Relaxed surfaces of Ta3Sc6C8 (P-31m)

Miller indices refer to the conventional cell with roughly a = 5.6 Å, c = 8.0 Å. A slab's termination, or an adsorbate's site, needn't be the most stable one. Unless it was free, the lattice is the bulk crystal's, which may come from another functional.

A (2-1-11) slab (32 C, 24 Sc and 12 Ta atoms, net moment 1.7 μB), relaxed in r2SCAN with the first 26 atoms held:
68
Lattice="9.6637 0 0 4.8318 8.519 0 0 0 25.4434" pbc="T T F"
C 4.832 7.256 10.924
C 8.06 7.253 10.935
C 11.268 7.253 10.935
Ta 6.442 5.778 11.404
Ta 9.664 5.778 11.404
Ta 12.885 5.778 11.404
C 4.832 4.3 11.884
C 8.06 4.304 11.873
C 11.268 4.304 11.873
Sc 3.133 2.703 12.252
Sc 6.531 2.703 12.252
Sc 9.664 2.653 12.397
C 1.611 1.062 12.722
C 8.053 1.062 12.722
Sc 4.832 7.99 13.047
Sc 7.965 7.94 13.191
Sc 11.363 7.94 13.191
C 6.436 6.339 13.57
C 9.664 6.343 13.56
C 12.892 6.339 13.57
Ta 4.832 4.865 14.04
Ta 8.053 4.865 14.04
Ta 11.274 4.865 14.04
C 3.228 3.391 14.509
C 6.436 3.391 14.509
C 9.664 3.387 14.52
Sc 3.225 1.01 7.948
Sc 6.439 1.01 7.948
Sc 9.664 0.965 7.889
C 6.451 8.092 8.248
C 12.877 8.092 8.248
C 9.664 8.117 8.306
Ta 4.832 6.678 8.958
Ta 8.048 6.682 8.961
Ta 11.279 6.682 8.961
C 9.664 5.272 9.238
C 3.218 5.279 9.253
C 6.445 5.279 9.253
C 9.664 2.019 9.747
Sc 4.832 3.601 9.686
Sc 8.068 3.612 9.669
Sc 11.26 3.612 9.669
C 3.238 2.013 9.9
C 6.426 2.013 9.9
Sc 4.832 0.431 10.456
Sc 1.613 0.472 10.528
Sc 8.051 0.472 10.528
Sc 1.613 1.652 14.916
Sc 8.051 1.652 14.916
Sc 4.832 1.693 14.988
C 3.238 0.112 15.543
C 6.426 0.112 15.543
C 9.664 0.105 15.696
Sc 6.428 7.031 15.774
Sc 9.664 7.043 15.757
Sc 12.899 7.031 15.774
C 4.832 5.372 16.205
C 8.05 5.365 16.191
C 11.277 5.365 16.191
Ta 3.216 3.961 16.483
Ta 6.447 3.961 16.483
Ta 9.664 3.965 16.485
C 4.832 2.527 17.137
C 1.619 2.551 17.196
C 8.045 2.551 17.196
Sc 3.225 1.114 17.495
Sc 6.439 1.115 17.495
Sc 9.664 1.16 17.555

A (2-1-11) slab (32 C, 24 Sc and 12 Ta atoms, net moment 1.1 μB), relaxed in r2SCAN with the first 28 atoms held:
68
Lattice="9.6637 0 0 4.8318 8.519 0 0 0 25.1186" pbc="T T F"
Sc 3.133 1.248 10.555
Sc 6.531 1.248 10.555
C 6.436 8.166 10.935
C 9.664 8.17 10.924
C 12.892 8.166 10.935
Ta 4.832 6.692 11.404
Ta 8.053 6.692 11.404
Ta 11.274 6.692 11.404
C 3.228 5.218 11.873
C 6.436 5.218 11.873
C 9.664 5.214 11.884
Sc 7.965 3.616 12.252
Sc 11.363 3.616 12.252
Sc 4.832 3.566 12.397
C 3.221 1.976 12.722
C 6.442 1.976 12.722
Sc 4.832 0.385 13.047
Sc 1.699 0.335 13.191
Sc 7.965 0.335 13.191
C 4.832 7.256 13.56
C 8.06 7.253 13.57
C 11.268 7.253 13.57
Ta 6.442 5.778 14.04
Ta 9.664 5.778 14.04
Ta 12.885 5.778 14.04
C 4.832 4.3 14.52
C 8.06 4.304 14.509
C 11.268 4.304 14.509
Sc 4.832 1.3 7.166
C 4.2 3.49 7.55
C 5.463 3.49 7.55
Sc 1.771 2.018 7.948
Sc 7.893 2.018 7.948
C 3.239 0.425 8.212
C 6.425 0.425 8.212
C 9.664 0.589 8.277
Ta 6.412 7.629 8.943
Ta 12.915 7.629 8.943
Ta 9.664 7.54 8.99
C 4.832 6.221 9.239
C 8.039 6.156 9.232
C 11.289 6.156 9.232
Sc 3.177 4.605 9.569
Sc 6.486 4.605 9.569
Sc 9.664 4.522 9.73
C 1.68 2.912 9.899
C 7.983 2.912 9.899
Sc 9.664 1.377 10.446
Sc 3.149 2.654 14.888
Sc 6.515 2.654 14.888
Sc 9.664 2.602 14.966
C 1.661 1.032 15.574
C 8.003 1.032 15.574
Sc 4.832 7.942 15.745
Sc 7.992 7.855 15.814
Sc 11.336 7.855 15.814
C 6.451 6.295 16.209
C 9.664 6.31 16.22
C 12.876 6.295 16.209
Ta 4.832 4.88 16.476
Ta 8.067 4.859 16.487
Ta 11.261 4.859 16.487
C 9.664 3.431 17.139
C 3.24 3.46 17.185
C 6.424 3.46 17.185
Sc 1.638 2.009 17.516
Sc 8.025 2.009 17.516
Sc 4.832 2.182 17.751

A (2-1-12) slab (40 C, 30 Sc and 15 Ta atoms, net moment 4.1 μB), relaxed in r2SCAN:
85
Lattice="9.6637 0 0 0 9.7939 0 0 0 24.3015" pbc="T T F"
Sc 0 0.114 7.294
C 1.646 1.717 7.531
C 8.017 1.717 7.531
C 4.832 8.107 7.539
Sc 0 3.382 7.585
Sc 3.117 3.492 7.586
Sc 6.547 3.492 7.586
C 4.832 5.07 7.644
C 1.591 8.122 7.56
C 8.072 8.122 7.56
Sc 3.1 9.775 7.586
Sc 6.563 9.775 7.586
C 1.617 5.101 7.673
C 8.047 5.101 7.673
Ta 3.221 6.628 7.757
Ta 6.442 6.628 7.757
Ta 0 6.667 7.779
C 3.219 0.141 9.838
C 6.444 0.141 9.838
Sc 1.686 1.831 9.793
Sc 7.978 1.831 9.793
C 0 6.6 9.816
C 3.232 6.584 9.821
C 6.431 6.584 9.821
Sc 4.832 8.347 9.789
Sc 4.832 1.754 9.948
C 0 3.474 9.912
C 3.221 3.477 9.893
C 6.443 3.477 9.893
Ta 1.605 4.984 9.894
Ta 4.832 4.992 9.895
Ta 8.059 4.984 9.894
Sc 1.7 8.257 9.911
Sc 7.964 8.257 9.911
Sc 3.131 0.264 12.124
Sc 6.533 0.264 12.124
C 1.604 4.982 12.099
C 4.832 4.988 12.09
C 8.06 4.982 12.099
Sc 0 6.712 12.05
C 1.604 1.892 12.202
C 4.832 1.886 12.212
C 8.06 1.892 12.202
Ta 0 3.437 12.151
Ta 3.215 3.437 12.151
Ta 6.449 3.437 12.151
Sc 3.131 6.61 12.178
Sc 6.533 6.61 12.178
C 1.611 8.334 12.151
C 8.052 8.334 12.151
Sc 0 0.162 12.251
Ta 1.605 1.89 14.407
Ta 4.832 1.882 14.406
Ta 8.059 1.89 14.407
C 0 3.4 14.39
C 3.221 3.397 14.408
C 6.443 3.397 14.408
Sc 4.832 5.12 14.354
Sc 1.7 8.411 14.391
Sc 7.964 8.411 14.391
C 0 0.274 14.485
C 3.232 0.29 14.48
C 6.431 0.29 14.48
Sc 1.686 5.043 14.509
Sc 7.978 5.043 14.509
C 3.219 6.733 14.464
C 6.444 6.733 14.464
Sc 4.832 8.321 14.513
Ta 0 0.207 16.523
Ta 3.221 0.246 16.544
Ta 6.442 0.246 16.544
C 1.617 1.773 16.629
C 8.047 1.773 16.629
C 4.832 1.804 16.658
Sc 3.117 3.382 16.716
Sc 6.547 3.382 16.716
Sc 0 3.492 16.716
Sc 3.1 6.892 16.716
Sc 6.563 6.892 16.716
C 1.591 8.545 16.742
C 8.072 8.545 16.742
C 1.646 5.157 16.77
C 8.017 5.157 16.77
C 4.832 8.561 16.763
Sc 0 6.76 17.007
